Relaxed crystal structures

CoTeBr (C2/m), relaxed in r2SCAN+rVV10:
{"group": "C2/m", "cell": {"a": 13.38, "b": 3.591, "c": 6.446, "beta": 116.09}, "sites": [["Co", "4i", 0.25, 0, 0.246], ["Te", "4i", 0.1414, 0, 0.4778], ["Br", "4i", 0.3649, 0, 0.0278]]}

Tl5Te2Br (I4/mcm), relaxed in r2SCAN+rVV10:
{"group": "I4/mcm", "cell": {"a": 9.012, "c": 12.923}, "sites": [["Tl", "16l", 0.1474, 0.6474, 0.1542], ["Tl", "4c", 0, 0, 0], ["Te", "8h", 0.3436, 0.8436, 0], ["Br", "4a", 0, 0, 0.25]]}

Re3Te4Br (P-1), relaxed in r2SCAN+rVV10:
{"group": "P-1", "cell": {"a": 7.015, "b": 7.045, "c": 9.317, "alpha": 102.43, "beta": 70.42, "gamma": 94.11}, "sites": [["Re", "2i", 0.212, 0.962, 0.0702], ["Re", "2i", 0.1064, 0.2434, 0.9653], ["Re", "2i", 0.8465, 0.1217, 0.2064], ["Te", "2i", 0.9465, 0.8324, 0.3167], ["Te", "2i", 0.1715, 0.3271, 0.2424], ["Te", "2i", 0.5173, 0.9072, 0.1876], ["Te", "2i", 0.7176, 0.4028, 0.1024], ["Br", "2i", 0.6434, 0.2872, 0.4831]]}

IrTeBr (C2/m), relaxed in r2SCAN+rVV10:
{"group": "C2/m", "cell": {"a": 12.327, "b": 3.777, "c": 6.803, "beta": 100.63}, "sites": [["Ir", "4i", 0.2516, 0, 0.7467], ["Te", "4i", 0.1397, 0, 0.3858], ["Br", "4i", 0.3676, 0, 0.1142]]}

IrTeBr (P3m1), relaxed in r2SCAN+rVV10:
{"group": "P3m1", "cell": {"a": 3.792, "c": 6.169}, "sites": [["Ir", "1a", 0, 0, 0], ["Te", "1b", "1/3", "2/3", 0.2196], ["Br", "1c", "2/3", "1/3", 0.7507]]}

IrTeBr (P-3m1), relaxed in r2SCAN+rVV10:
{"group": "P-3m1", "cell": {"a": 3.806, "c": 12.007}, "sites": [["Ir", "2c", 0, 0, 0.2435], ["Te", "2d", "1/3", "2/3", 0.132], ["Br", "2d", "1/3", "2/3", 0.6294]]}

OsTeBr (P-3m1), relaxed in r2SCAN:
{"group": "P-3m1", "cell": {"a": 3.955, "c": 11.65}, "sites": [["Os", "2d", "1/3", "2/3", 0.2246], ["Te", "2c", 0, 0, 0.129], ["Br", "2d", "1/3", "2/3", 0.6459]]}

IrTeBr (P63mc), relaxed in r2SCAN+rVV10:
{"group": "P6_3mc", "cell": {"a": 3.787, "c": 12.293}, "sites": [["Ir", "2b", "1/3", "2/3", 0.125], ["Te", "2b", "1/3", "2/3", 0.7352], ["Br", "2a", 0, 0, -0.0009]]}

IrTeBr (P3m1), relaxed in r2SCAN+rVV10:
{"group": "P3m1", "cell": {"a": 3.794, "c": 12.24}, "sites": [["Ir", "1c", "2/3", "1/3", 0.1265], ["Ir", "1b", "1/3", "2/3", 0.6231], ["Te", "1b", "1/3", "2/3", 0.2366], ["Te", "1a", 0, 0, 0.5128], ["Br", "1a", 0, 0, 0.0011], ["Br", "1c", "2/3", "1/3", 0.7478]]}

IrTeBr (Pmn21), relaxed in r2SCAN+rVV10:
{"group": "Pmn2_1", "cell": {"a": 3.853, "b": 6.551, "c": 5.909}, "sites": [["Ir", "2a", 0, 0.2947, 0], ["Te", "2a", 0, 0.6234, 0.2286], ["Br", "2a", 0, 0.8921, 0.7142]]}

IrTeBr (R3m), relaxed in r2SCAN+rVV10:
{"group": "R3m", "cell": {"a": 3.782, "c": 18.696}, "sites": [["Ir", "3a", 0, 0, 0], ["Te", "3a", 0, 0, 0.2607], ["Br", "3a", 0, 0, 0.7496]]}
